Relaxed structures: R32 Ni3S2(01-12) on Fm-3m LuN(100)

3 cells of Ni3S2(01-12) on 6 of LuN(100), with [2-201] along [011]; the film is strained by +1.7% and −4.0% in the plane and +1.3% along its normal. The learned potential PET-MAD placed the film on the substrate, for up to three pairs of terminations. DFT then relaxed up to 6 Å on each side of the interface, with the rest of the substrate held and the rest of the film rigid, and the same atoms of each slab alone.

The interface (60 Lu, 60 N, 45 Ni and 30 S atoms), relaxed in r2SCAN+rVV10:
195
Lattice="6.6692 0 0 0 10.0038 0 0 0 50.4" pbc="T T F"
N 0.001 0.001 7.139
N 3.335 0.001 7.139
Lu 1.668 1.668 7.139
Lu 5.003 1.668 7.139
N 0.001 3.335 7.139
N 3.335 3.335 7.139
Lu 1.668 5.002 7.139
Lu 5.003 5.002 7.139
N 0.001 6.67 7.139
N 3.335 6.67 7.139
Lu 1.668 8.337 7.139
Lu 5.003 8.337 7.139
N 1.667 1.67 9.421
N 5.002 1.67 9.421
Lu 0.002 3.334 9.44
Lu 3.336 3.334 9.44
N 1.667 5.004 9.421
N 5.002 5.004 9.421
Lu 0.002 6.668 9.44
Lu 3.336 6.668 9.44
N 1.667 8.339 9.421
N 5.002 8.339 9.421
Lu 0.002 10.003 9.44
Lu 3.336 10.003 9.44
N 0 0 11.78
N 3.335 0 11.78
Lu 1.667 1.667 11.78
Lu 5.002 1.667 11.78
N 0 3.335 11.78
N 3.335 3.335 11.78
Lu 1.667 5.002 11.78
Lu 5.002 5.002 11.78
N 0 6.669 11.78
N 3.335 6.669 11.78
Lu 1.667 8.336 11.78
Lu 5.002 8.336 11.78
Lu 0 0 14.139
Lu 3.335 0 14.139
N 1.667 1.667 14.139
N 5.002 1.667 14.139
Lu 0 3.335 14.139
Lu 3.335 3.335 14.139
N 1.667 5.002 14.139
N 5.002 5.002 14.139
Lu 0 6.669 14.139
Lu 3.335 6.669 14.139
N 1.667 8.336 14.139
N 5.002 8.336 14.139
N 0 0 16.496
N 3.335 0 16.496
Lu 1.667 1.667 16.496
Lu 5.002 1.667 16.496
N 0 3.335 16.496
N 3.335 3.335 16.496
Lu 1.667 5.002 16.496
Lu 5.002 5.002 16.496
N 0 6.669 16.496
N 3.335 6.669 16.496
Lu 1.667 8.336 16.496
Lu 5.002 8.336 16.496
Lu 0 0 18.854
Lu 3.335 0 18.854
N 1.667 1.667 18.854
N 5.002 1.667 18.854
Lu 0 3.335 18.854
Lu 3.335 3.335 18.854
N 1.667 5.002 18.854
N 5.002 5.002 18.854
Lu 0 6.669 18.854
Lu 3.335 6.669 18.854
N 1.667 8.336 18.854
N 5.002 8.336 18.854
N 0 0 21.212
N 3.335 0 21.212
Lu 1.667 1.667 21.212
Lu 5.002 1.667 21.212
N 0 3.335 21.212
N 3.335 3.335 21.212
Lu 1.667 5.002 21.212
Lu 5.002 5.002 21.212
N 0 6.669 21.212
N 3.335 6.669 21.212
Lu 1.667 8.336 21.212
Lu 5.002 8.336 21.212
Lu 0 0 23.57
Lu 3.335 0 23.57
N 1.667 1.667 23.57
N 5.002 1.667 23.57
Lu 0 3.335 23.57
Lu 3.335 3.335 23.57
N 1.667 5.002 23.57
N 5.002 5.002 23.57
Lu 0 6.669 23.57
Lu 3.335 6.669 23.57
N 1.667 8.336 23.57
N 5.002 8.336 23.57
N 0.013 0 25.942
N 3.332 0.002 25.936
Lu 1.671 1.657 25.932
Lu 4.998 1.662 25.907
N 3.34 3.338 25.943
N 6.663 3.334 25.942
Lu 1.667 5.009 25.909
Lu 5.002 5.006 25.916
N 0.002 6.669 25.914
N 3.339 6.664 25.915
Lu 1.669 8.334 25.914
Lu 5.014 8.339 25.902
N 4.992 1.659 28.141
N 1.66 4.999 28.143
N 5.019 8.347 28.136
N 1.663 1.661 28.207
Lu 6.652 3.331 28.222
N 4.993 5.03 28.224
Lu 3.38 6.689 28.225
N 1.702 8.309 28.183
Lu 3.332 3.357 28.276
Lu 6.647 6.717 28.263
Lu 3.375 9.965 28.255
Lu 6.662 9.96 28.295
Ni 4.979 1.724 29.989
Ni 1.389 4.897 29.97
Ni 1.7 1.696 30.111
Ni 2.003 8.22 30.092
Ni 4.974 5.236 30.211
S 0.036 6.348 31.059
S 4.538 3.394 31.245
S 3.339 6.693 31.17
Ni 6.496 8.433 31.155
S 5.395 0.185 31.346
S 2.042 9.929 31.294
S 1.31 3.337 31.436
Ni 3.838 8.78 31.846
Ni 6.198 2.162 32.04
Ni 1.788 5.495 32.161
Ni 5.095 6.717 32.59
Ni 0.561 0.052 32.83
Ni 2.963 3.396 32.787
Ni 4.945 0.482 33.493
Ni 0.612 3.82 33.524
Ni 2.835 7.169 33.513
S 4.494 8.403 34.13
S 0.046 1.766 34.191
S 3.36 1.798 34.234
S 2.309 5.118 34.238
S 5.605 5.134 34.18
S 1.147 8.444 34.236
Ni 1.707 0.516 34.939
Ni 3.967 3.866 34.945
Ni 6.15 7.17 34.884
Ni 5.09 1.753 35.647
Ni 0.644 5.088 35.647
Ni 2.867 8.422 35.647
Ni 2.791 2.181 36.394
Ni 5.014 5.515 36.394
Ni 0.568 8.85 36.394
S 2.293 0.109 37.06
S 5.615 0.15 37.114
S 4.516 3.443 37.06
S 1.169 3.484 37.114
S 0.07 6.778 37.06
S 3.392 6.819 37.114
Ni 6.186 2.212 37.811
Ni 1.74 5.547 37.811
Ni 3.963 8.882 37.811
Ni 0.67 0.12 38.549
Ni 2.893 3.455 38.549
Ni 5.117 6.789 38.549
Ni 5.024 0.549 39.273
Ni 0.578 3.884 39.273
Ni 2.801 7.218 39.273
S 0.076 1.808 39.933
S 2.299 5.143 39.933
S 4.522 8.477 39.933
S 3.407 1.865 40.013
S 5.63 5.2 40.013
S 1.184 8.535 40.013
Ni 1.758 0.611 40.741
Ni 3.981 3.946 40.741
Ni 6.204 7.28 40.741
Ni 5.096 1.802 41.408
Ni 0.649 5.136 41.408
Ni 2.872 8.471 41.408
Ni 2.828 2.325 42.264
Ni 5.051 5.66 42.264
Ni 0.605 8.995 42.264
S 2.391 0.172 42.807
S 4.614 3.506 42.807
S 0.168 6.841 42.807
S 5.796 0.398 43.044
S 1.35 3.732 43.044
S 3.573 7.067 43.044
Ni 6.398 2.45 43.326
Ni 1.952 5.785 43.326
Ni 4.175 9.12 43.326

The strained slab of R32 Ni3S2(01-12) alone (45 Ni and 30 S atoms), relaxed in r2SCAN+rVV10:
75
Lattice="6.6692 0 0 0 10.0038 0 0 0 26.88" pbc="T T F"
S 5.282 0.196 6.826
Ni 0.595 0.881 7.204
S 0.217 6.571 7.614
Ni 6.406 8.651 7.708
S 1.15 3.047 7.829
S 4.45 3.378 7.914
S 3.725 6.665 7.942
Ni 1.942 7.807 7.965
Ni 3.951 1.273 8.1
Ni 6.268 4.557 8.125
S 2.234 9.903 8.067
Ni 4.095 8.847 8.532
Ni 1.835 5.414 8.598
Ni 6.092 2.189 8.855
Ni 2.744 3.104 9.323
Ni 5.489 6.973 9.335
Ni 4.131 5.051 9.399
Ni 0.631 10 9.552
Ni 5.014 0.466 10.237
Ni 2.904 7.16 10.194
Ni 0.635 3.823 10.268
S 2.321 5.082 10.846
S 0.071 1.736 10.913
S 4.592 8.437 10.85
S 3.36 1.737 10.954
S 5.678 5.177 10.956
S 1.215 8.414 10.975
Ni 3.955 3.804 11.605
Ni 1.725 0.491 11.681
Ni 6.23 7.181 11.684
Ni 5.146 1.736 12.38
Ni 0.7 5.071 12.38
Ni 2.923 8.406 12.38
Ni 2.848 2.164 13.126
Ni 5.071 5.499 13.126
Ni 0.625 8.834 13.126
S 2.349 0.092 13.792
S 5.671 0.133 13.846
S 4.572 3.427 13.792
S 1.225 3.468 13.846
S 0.126 6.762 13.792
S 3.448 6.803 13.846
Ni 6.242 2.196 14.543
Ni 1.796 5.531 14.543
Ni 4.019 8.865 14.543
Ni 0.727 0.104 15.281
Ni 2.95 3.438 15.281
Ni 5.173 6.773 15.281
Ni 5.081 0.533 16.005
Ni 0.635 3.867 16.005
Ni 2.858 7.202 16.005
S 0.133 1.792 16.666
S 3.463 1.849 16.745
S 2.356 5.126 16.666
S 5.686 5.184 16.745
S 1.24 8.518 16.745
S 4.579 8.461 16.666
Ni 1.814 0.595 17.473
Ni 4.037 3.929 17.473
Ni 6.261 7.264 17.473
Ni 5.152 1.785 18.141
Ni 0.706 5.12 18.141
Ni 2.929 8.454 18.141
Ni 2.884 2.309 18.997
Ni 5.107 5.643 18.997
Ni 0.661 8.978 18.997
S 2.447 0.155 19.539
S 4.67 3.49 19.539
S 0.224 6.825 19.539
S 5.853 0.381 19.776
S 1.406 3.716 19.776
S 3.629 7.051 19.776
Ni 6.454 2.434 20.058
Ni 2.008 5.769 20.058
Ni 4.231 9.103 20.058

The interface (60 Lu, 60 N, 45 Ni and 30 S atoms), relaxed in r2SCAN+rVV10:
195
Lattice="6.6692 0 0 0 10.0038 0 0 0 50.4" pbc="T T F"
N 0.001 0.001 6.917
N 3.335 0.001 6.917
Lu 1.668 1.668 6.917
Lu 5.003 1.668 6.917
N 0.001 3.335 6.917
N 3.335 3.335 6.917
Lu 1.668 5.002 6.917
Lu 5.003 5.002 6.917
N 0.001 6.67 6.917
N 3.335 6.67 6.917
Lu 1.668 8.337 6.917
Lu 5.003 8.337 6.917
N 1.667 1.67 9.198
N 5.002 1.67 9.198
Lu 0.002 3.334 9.217
Lu 3.336 3.334 9.217
N 1.667 5.004 9.198
N 5.002 5.004 9.198
Lu 0.002 6.668 9.217
Lu 3.336 6.668 9.217
N 1.667 8.339 9.198
N 5.002 8.339 9.198
Lu 0.002 10.003 9.217
Lu 3.336 10.003 9.217
N 0 0 11.558
N 3.335 0 11.558
Lu 1.667 1.667 11.558
Lu 5.002 1.667 11.558
N 0 3.335 11.558
N 3.335 3.335 11.558
Lu 1.667 5.002 11.558
Lu 5.002 5.002 11.558
N 0 6.669 11.558
N 3.335 6.669 11.558
Lu 1.667 8.336 11.558
Lu 5.002 8.336 11.558
Lu 0 0 13.916
Lu 3.335 0 13.916
N 1.667 1.667 13.916
N 5.002 1.667 13.916
Lu 0 3.335 13.916
Lu 3.335 3.335 13.916
N 1.667 5.002 13.916
N 5.002 5.002 13.916
Lu 0 6.669 13.916
Lu 3.335 6.669 13.916
N 1.667 8.336 13.916
N 5.002 8.336 13.916
N 0 0 16.274
N 3.335 0 16.274
Lu 1.667 1.667 16.274
Lu 5.002 1.667 16.274
N 0 3.335 16.274
N 3.335 3.335 16.274
Lu 1.667 5.002 16.274
Lu 5.002 5.002 16.274
N 0 6.669 16.274
N 3.335 6.669 16.274
Lu 1.667 8.336 16.274
Lu 5.002 8.336 16.274
Lu 0 0 18.632
Lu 3.335 0 18.632
N 1.667 1.667 18.632
N 5.002 1.667 18.632
Lu 0 3.335 18.632
Lu 3.335 3.335 18.632
N 1.667 5.002 18.632
N 5.002 5.002 18.632
Lu 0 6.669 18.632
Lu 3.335 6.669 18.632
N 1.667 8.336 18.632
N 5.002 8.336 18.632
N 0 0 20.99
N 3.335 0 20.99
Lu 1.667 1.667 20.99
Lu 5.002 1.667 20.99
N 0 3.335 20.99
N 3.335 3.335 20.99
Lu 1.667 5.002 20.99
Lu 5.002 5.002 20.99
N 0 6.669 20.99
N 3.335 6.669 20.99
Lu 1.667 8.336 20.99
Lu 5.002 8.336 20.99
Lu 0 0 23.348
Lu 3.335 0 23.348
N 1.667 1.667 23.348
N 5.002 1.667 23.348
Lu 0 3.335 23.348
Lu 3.335 3.335 23.348
N 1.667 5.002 23.348
N 5.002 5.002 23.348
Lu 0 6.669 23.348
Lu 3.335 6.669 23.348
N 1.667 8.336 23.348
N 5.002 8.336 23.348
Lu 1.679 1.66 25.71
Lu 5.013 1.676 25.692
N 0.011 3.334 25.716
N 3.355 3.335 25.691
Lu 1.672 5 25.692
Lu 5.011 5.002 25.685
N 3.337 6.67 25.708
N 6.664 6.669 25.681
Lu 1.659 8.348 25.702
Lu 4.992 8.334 25.692
N 0.025 10.002 25.714
N 3.308 10.001 25.719
N 5.038 1.646 27.892
N 1.691 4.997 27.904
N 4.973 8.332 27.907
Lu 6.596 0.015 28.044
N 1.716 1.678 28.047
Lu 3.382 3.363 28.004
N 5.03 4.998 28.018
Lu 3.301 6.686 28.027
Lu 6.653 6.662 27.993
Lu 0.058 3.333 28.059
N 1.623 8.314 28.059
Lu 3.393 9.996 28.061
Ni 2.144 1.874 29.991
Ni 4.972 5.148 29.963
Ni 1.171 8.338 30.012
S 4.225 3.083 30.648
S 0.004 6.544 30.681
S 0.874 3.367 30.821
S 3.367 6.464 30.825
S 5.654 9.823 30.779
S 2.377 9.899 30.785
Ni 5.978 1.907 31.393
Ni 3.948 8.566 31.401
Ni 1.598 5.303 31.505
Ni 0.653 9.78 32.133
Ni 2.687 3.147 32.17
Ni 5.077 6.473 32.164
Ni 4.974 0.24 32.91
Ni 2.767 6.93 32.934
Ni 0.437 3.584 32.96
S 3.302 1.539 33.641
S 6.658 1.509 33.585
S 2.197 4.851 33.616
S 4.464 8.187 33.614
S 5.498 4.881 33.666
S 1.101 8.203 33.654
Ni 1.646 0.266 34.336
Ni 3.843 3.595 34.332
Ni 6.103 6.94 34.347
Ni 5.014 1.504 35.061
Ni 0.563 4.846 35.084
Ni 2.803 8.18 35.072
Ni 2.713 1.934 35.812
Ni 4.936 5.269 35.812
Ni 0.49 8.603 35.812
S 1.09 3.237 36.532
S 4.437 3.197 36.477
S 6.66 6.531 36.477
S 3.313 6.572 36.532
S 2.214 9.866 36.477
S 5.536 9.907 36.532
Ni 6.107 1.966 37.228
Ni 1.661 5.3 37.228
Ni 3.884 8.635 37.228
Ni 2.81 3.206 37.959
Ni 5.033 6.54 37.959
Ni 0.587 9.875 37.959
Ni 4.95 0.299 38.692
Ni 0.504 3.634 38.692
Ni 2.727 6.968 38.692
S 3.335 1.618 39.424
S 6.667 1.563 39.365
S 2.221 4.898 39.365
S 5.558 4.953 39.424
S 4.444 8.232 39.365
S 1.111 8.288 39.424
Ni 1.682 0.355 40.129
Ni 3.905 3.69 40.129
Ni 6.128 7.025 40.129
Ni 5.035 1.546 40.833
Ni 0.589 4.881 40.833
Ni 2.812 8.215 40.833
Ni 2.753 2.049 41.599
Ni 4.976 5.384 41.599
Ni 0.53 8.719 41.599
S 4.559 3.297 42.211
S 0.113 6.632 42.211
S 2.336 9.966 42.211
S 5.615 0.068 42.521
S 1.169 3.402 42.521
S 3.392 6.737 42.521
Ni 6.188 2.141 42.867
Ni 1.742 5.476 42.867
Ni 3.965 8.811 42.867
Ni 0.777 0.24 43.513
Ni 3 3.575 43.513
Ni 5.223 6.909 43.513

The strained slab of R32 Ni3S2(01-12) alone (45 Ni and 30 S atoms), relaxed in r2SCAN+rVV10:
75
Lattice="6.6692 0 0 0 10.0038 0 0 0 26.88" pbc="T T F"
S 4.229 2.584 6.938
S 6.452 5.919 6.938
S 2.006 9.253 6.938
Ni 2.433 1.302 7.289
S 1.137 3.024 7.26
Ni 4.657 4.637 7.29
S 3.361 6.358 7.26
Ni 0.21 7.972 7.288
S 5.583 9.694 7.26
Ni 6.064 1.818 7.829
Ni 1.619 5.153 7.83
Ni 3.842 8.488 7.829
Ni 2.903 3.196 8.668
Ni 5.126 6.531 8.668
Ni 0.679 9.865 8.668
Ni 4.962 0.223 9.354
Ni 0.516 3.558 9.354
Ni 2.739 6.892 9.354
S 0.018 1.506 10.059
S 3.347 1.564 10.138
S 2.241 4.841 10.059
S 5.57 4.899 10.138
S 1.124 8.233 10.138
S 4.464 8.176 10.059
Ni 1.698 0.293 10.838
Ni 3.921 3.628 10.839
Ni 6.144 6.963 10.839
Ni 5.065 1.493 11.537
Ni 0.619 4.827 11.537
Ni 2.842 8.162 11.537
Ni 2.771 1.938 12.294
Ni 4.994 5.273 12.294
Ni 0.548 8.607 12.294
S 1.149 3.242 13.014
S 4.496 3.201 12.96
S 0.05 6.535 12.96
S 3.372 6.576 13.014
S 2.273 9.87 12.96
S 5.595 9.911 13.014
Ni 6.166 1.97 13.711
Ni 1.72 5.304 13.711
Ni 3.943 8.639 13.711
Ni 2.868 3.21 14.441
Ni 5.091 6.544 14.441
Ni 0.645 9.879 14.441
Ni 5.009 0.303 15.175
Ni 0.563 3.638 15.175
Ni 2.786 6.973 15.175
S 0.057 1.567 15.847
S 2.28 4.902 15.847
S 4.503 8.236 15.847
S 3.393 1.623 15.907
S 5.616 4.957 15.907
S 1.17 8.292 15.907
Ni 1.741 0.359 16.611
Ni 3.964 3.694 16.611
Ni 6.187 7.029 16.611
Ni 5.093 1.55 17.315
Ni 0.647 4.885 17.315
Ni 2.87 8.22 17.315
Ni 2.812 2.054 18.081
Ni 5.035 5.388 18.081
Ni 0.589 8.723 18.081
S 4.618 3.301 18.694
S 0.172 6.636 18.694
S 2.395 9.97 18.694
S 5.673 0.072 19.003
S 1.227 3.406 19.003
S 3.45 6.741 19.003
Ni 6.247 2.146 19.35
Ni 1.8 5.48 19.35
Ni 4.023 8.815 19.35
Ni 0.836 0.244 19.996
Ni 3.059 3.579 19.996
Ni 5.282 6.913 19.996

The interface (60 Lu, 60 N, 45 Ni and 30 S atoms), relaxed in r2SCAN+rVV10:
195
Lattice="6.6692 0 0 0 10.0038 0 0 0 51.2" pbc="T T F"
N 0.001 0.001 6.563
N 3.335 0.001 6.563
Lu 1.668 1.668 6.563
Lu 5.003 1.668 6.563
N 0.001 3.335 6.563
N 3.335 3.335 6.563
Lu 1.668 5.002 6.563
Lu 5.003 5.002 6.563
N 0.001 6.67 6.563
N 3.335 6.67 6.563
Lu 1.668 8.337 6.563
Lu 5.003 8.337 6.563
N 1.667 1.67 8.844
N 5.002 1.67 8.844
N 1.667 5.004 8.844
N 5.002 5.004 8.844
N 1.667 8.339 8.844
N 5.002 8.339 8.844
Lu 0.002 3.334 8.864
Lu 3.336 3.334 8.864
Lu 0.002 6.668 8.864
Lu 3.336 6.668 8.864
Lu 0.002 10.003 8.864
Lu 3.336 10.003 8.864
N 0 0 11.204
N 3.335 0 11.204
Lu 1.667 1.667 11.204
Lu 5.002 1.667 11.204
N 0 3.335 11.204
N 3.335 3.335 11.204
Lu 1.667 5.002 11.204
Lu 5.002 5.002 11.204
N 0 6.669 11.204
N 3.335 6.669 11.204
Lu 1.667 8.336 11.204
Lu 5.002 8.336 11.204
Lu 0 0 13.562
Lu 3.335 0 13.562
N 1.667 1.667 13.562
N 5.002 1.667 13.562
Lu 0 3.335 13.562
Lu 3.335 3.335 13.562
N 1.667 5.002 13.562
N 5.002 5.002 13.562
Lu 0 6.669 13.562
Lu 3.335 6.669 13.562
N 1.667 8.336 13.562
N 5.002 8.336 13.562
N 0 0 15.92
N 3.335 0 15.92
Lu 1.667 1.667 15.92
Lu 5.002 1.667 15.92
N 0 3.335 15.92
N 3.335 3.335 15.92
Lu 1.667 5.002 15.92
Lu 5.002 5.002 15.92
N 0 6.669 15.92
N 3.335 6.669 15.92
Lu 1.667 8.336 15.92
Lu 5.002 8.336 15.92
Lu 0 0 18.278
Lu 3.335 0 18.278
N 1.667 1.667 18.278
N 5.002 1.667 18.278
Lu 0 3.335 18.278
Lu 3.335 3.335 18.278
N 1.667 5.002 18.278
N 5.002 5.002 18.278
Lu 0 6.669 18.278
Lu 3.335 6.669 18.278
N 1.667 8.336 18.278
N 5.002 8.336 18.278
N 0 0 20.636
N 3.335 0 20.636
Lu 1.667 1.667 20.636
Lu 5.002 1.667 20.636
N 0 3.335 20.636
N 3.335 3.335 20.636
Lu 1.667 5.002 20.636
Lu 5.002 5.002 20.636
N 0 6.669 20.636
N 3.335 6.669 20.636
Lu 1.667 8.336 20.636
Lu 5.002 8.336 20.636
Lu 0 0 22.994
Lu 3.335 0 22.994
N 1.667 1.667 22.994
N 5.002 1.667 22.994
Lu 0 3.335 22.994
Lu 3.335 3.335 22.994
N 1.667 5.002 22.994
N 5.002 5.002 22.994
Lu 0 6.669 22.994
Lu 3.335 6.669 22.994
N 1.667 8.336 22.994
N 5.002 8.336 22.994
N 3.333 3.337 25.336
Lu 1.666 5.006 25.346
Lu 5.001 5.006 25.343
N 6.667 6.676 25.34
Lu 1.666 8.347 25.348
N 0.005 0.004 25.359
N 3.331 0.009 25.365
Lu 1.669 1.67 25.356
Lu 4.997 1.67 25.356
N 6.668 3.34 25.362
N 3.34 6.674 25.357
Lu 5.008 8.344 25.355
N 1.658 1.712 27.616
N 5.019 1.652 27.602
N 1.667 5.013 27.603
N 4.991 5.008 27.579
N 1.683 8.312 27.578
N 4.995 8.373 27.615
Lu 3.339 0.005 27.699
Lu 6.663 0.01 27.7
Lu 6.657 3.346 27.667
Lu 3.32 3.358 27.679
Lu 0.018 6.677 27.673
Lu 3.338 6.676 27.657
S 1.533 9.724 30.3
S 3.832 3.041 30.37
S 6.034 6.406 30.364
Ni 2.191 1.724 30.852
Ni 4.461 5.052 30.911
Ni 6.627 8.411 30.944
Ni 5.368 2.996 31.839
Ni 0.904 6.353 31.839
Ni 3.091 9.659 31.786
Ni 0.78 0.241 32.381
Ni 3.005 3.571 32.379
Ni 5.23 6.899 32.406
S 2.498 1.494 33.049
S 4.734 4.826 33.094
S 0.285 8.172 33.106
S 5.835 1.456 33.175
S 1.389 4.799 33.165
S 3.602 8.136 33.15
Ni 4.154 0.241 33.855
Ni 6.396 3.581 33.888
Ni 1.949 6.919 33.888
Ni 0.89 1.455 34.563
Ni 3.108 4.79 34.563
Ni 5.324 8.131 34.566
Ni 5.256 1.891 35.316
Ni 0.816 5.23 35.323
Ni 3.036 8.567 35.319
S 0.311 3.157 36
S 3.622 3.192 36.035
S 2.535 6.494 36.002
S 5.845 6.526 36.035
S 4.753 9.828 35.991
S 1.399 9.861 36.035
Ni 1.97 1.92 36.732
Ni 4.193 5.254 36.732
Ni 6.416 8.589 36.732
Ni 5.342 3.16 37.462
Ni 0.895 6.494 37.462
Ni 3.119 9.829 37.462
Ni 0.82 0.253 38.209
Ni 3.043 3.588 38.209
Ni 5.266 6.922 38.209
S 2.544 1.516 38.875
S 5.867 1.557 38.929
S 1.421 4.891 38.929
S 4.768 4.85 38.875
S 0.321 8.185 38.875
S 3.644 8.226 38.929
Ni 4.216 0.288 39.626
Ni 6.439 3.623 39.626
Ni 1.993 6.957 39.626
Ni 0.905 1.502 40.368
Ni 3.128 4.836 40.368
Ni 5.351 8.171 40.368
Ni 5.274 1.974 41.098
Ni 0.828 5.309 41.098
Ni 3.051 8.643 41.098
S 0.355 3.235 41.735
S 2.578 6.569 41.735
S 4.801 9.904 41.735
S 3.616 3.225 41.846
S 5.839 6.559 41.846
S 1.393 9.894 41.846
Ni 1.889 1.981 42.566
Ni 4.113 5.316 42.566
Ni 6.336 8.65 42.566
Ni 3.25 0 43.123
Ni 5.473 3.334 43.123
Ni 1.027 6.669 43.123
Ni 1.024 0.037 44.001
Ni 3.248 3.372 44.001
Ni 5.471 6.707 44.001
S 2.566 1.415 44.642
S 4.789 4.75 44.642
S 0.343 8.085 44.642

The strained slab of R32 Ni3S2(01-12) alone (45 Ni and 30 S atoms), relaxed in r2SCAN+rVV10:
75
Lattice="6.6692 0 0 0 10.0038 0 0 0 28" pbc="T T F"
S 3.789 3.181 6.849
S 6.012 6.515 6.849
S 1.566 9.85 6.849
Ni 2.265 1.794 7.5
Ni 4.488 5.129 7.5
Ni 0.042 8.463 7.5
Ni 5.335 3.023 8.348
Ni 0.889 6.357 8.348
Ni 3.112 9.692 8.348
Ni 0.829 0.281 8.943
Ni 3.052 3.615 8.943
Ni 5.275 6.95 8.943
S 2.539 1.542 9.652
S 5.854 1.495 9.694
S 1.408 4.829 9.694
S 4.762 4.877 9.652
S 0.316 8.211 9.652
S 3.631 8.164 9.694
Ni 4.187 0.269 10.409
Ni 6.41 3.604 10.409
Ni 1.964 6.938 10.409
Ni 0.904 1.494 11.111
Ni 3.127 4.829 11.111
Ni 5.35 8.163 11.111
Ni 5.277 1.922 11.858
Ni 0.831 5.256 11.858
Ni 3.054 8.591 11.858
S 0.328 3.188 12.539
S 2.551 6.523 12.539
S 4.774 9.857 12.539
S 3.641 3.22 12.578
S 5.864 6.555 12.578
S 1.417 9.889 12.578
Ni 1.988 1.948 13.275
Ni 4.211 5.283 13.275
Ni 6.434 8.617 13.275
Ni 5.36 3.188 14.005
Ni 0.914 6.523 14.005
Ni 3.137 9.857 14.005
Ni 0.838 0.281 14.752
Ni 3.061 3.616 14.752
Ni 5.285 6.951 14.752
S 2.563 1.544 15.418
S 4.786 4.879 15.418
S 0.34 8.213 15.418
S 5.885 1.585 15.472
S 1.439 4.92 15.472
S 3.662 8.254 15.472
Ni 4.234 0.317 16.169
Ni 6.458 3.651 16.169
Ni 2.011 6.986 16.169
Ni 0.924 1.53 16.911
Ni 3.147 4.865 16.911
Ni 5.37 8.199 16.911
Ni 5.292 2.003 17.641
Ni 0.846 5.337 17.641
Ni 3.069 8.672 17.641
S 0.373 3.263 18.278
S 2.596 6.598 18.278
S 4.819 9.932 18.278
S 3.635 3.253 18.389
S 5.858 6.588 18.389
S 1.412 9.922 18.389
Ni 1.908 2.01 19.108
Ni 4.131 5.344 19.108
Ni 6.354 8.679 19.108
Ni 3.268 0.028 19.666
Ni 5.491 3.363 19.666
Ni 1.045 6.697 19.666
Ni 1.043 0.066 20.544
Ni 3.266 3.4 20.544
Ni 5.489 6.735 20.544
S 2.584 1.444 21.186
S 4.807 4.778 21.186
S 0.361 8.113 21.186
